Relaxed crystal structures

HfTiN (C2/m), relaxed in r2SCAN:
{"group": "C2/m", "cell": {"a": 10.316, "b": 3.15, "c": 5.283, "beta": 100.48}, "sites": [["Hf", "2a", 0, 0, 0], ["Hf", "2d", 0, 0.5, 0.5], ["Ti", "4i", 0.2576, 0, 0.7293], ["N", "4i", 0.133, 0, 0.3754]]}
